Relaxed crystal structures

FeAu2 (I4/mmm), relaxed in r2SCAN:
{"group": "I4/mmm", "cell": {"a": 2.839, "c": 11.892}, "sites": [["Fe", "2a", 0, 0, 0], ["Au", "4e", 0, 0, 0.3443]]}

FePd2 (Pnma), relaxed in r2SCAN:
{"group": "Pnma", "cell": {"a": 5.375, "b": 3.997, "c": 7.963}, "sites": [["Fe", "4c", 0.3414, 0.25, 0.0962], ["Pd", "4c", 0.8449, 0.25, 0.0742], ["Pd", "4c", 0.9219, 0.25, 0.7297]]}

FePd2 (Fddd), relaxed in r2SCAN:
{"group": "Fddd", "origin": 1, "cell": {"a": 7.931, "b": 4.817, "c": 9.032}, "sites": [["Fe", "8a", 0, 0, 0], ["Pd", "16e", 0.3282, 0, 0]]}

FeRh2 (I4/mmm), relaxed in r2SCAN:
{"group": "I4/mmm", "cell": {"a": 2.738, "c": 10.665}, "sites": [["Fe", "2a", 0, 0, 0], ["Rh", "4e", 0, 0, 0.3414]]}

FePd2 (Pnma), relaxed in PBEsol:
{"group": "Pnma", "cell": {"a": 5.362, "b": 3.848, "c": 8.011}, "sites": [["Fe", "4c", 0.3609, 0.25, 0.0882], ["Pd", "4c", 0.86, 0.25, 0.0792], ["Pd", "4c", 0.894, 0.25, 0.7391]]}

FePd2 (I4/mmm), relaxed in r2SCAN:
{"group": "I4/mmm", "cell": {"a": 2.898, "c": 10.254}, "sites": [["Fe", "2a", 0, 0, 0], ["Pd", "4e", 0, 0, 0.3462]]}

FePd2 (Cmcm), no spin, relaxed in r2SCAN:
{"group": "Cmcm", "cell": {"a": 8.169, "b": 4.605, "c": 4.278}, "sites": [["Fe", "4c", 0, 0.3543, 0.25], ["Pd", "8g", 0.34, 0.3223, 0.25]]}

FePd2 (Cmmm), relaxed in r2SCAN:
{"group": "Cmmm", "cell": {"a": 3.874, "b": 11.507, "c": 3.811}, "sites": [["Fe", "4i", 0, 0.3321, 0], ["Pd", "2a", 0, 0, 0], ["Pd", "2c", 0.5, 0, 0.5], ["Pd", "4j", 0, 0.1693, 0.5]]}
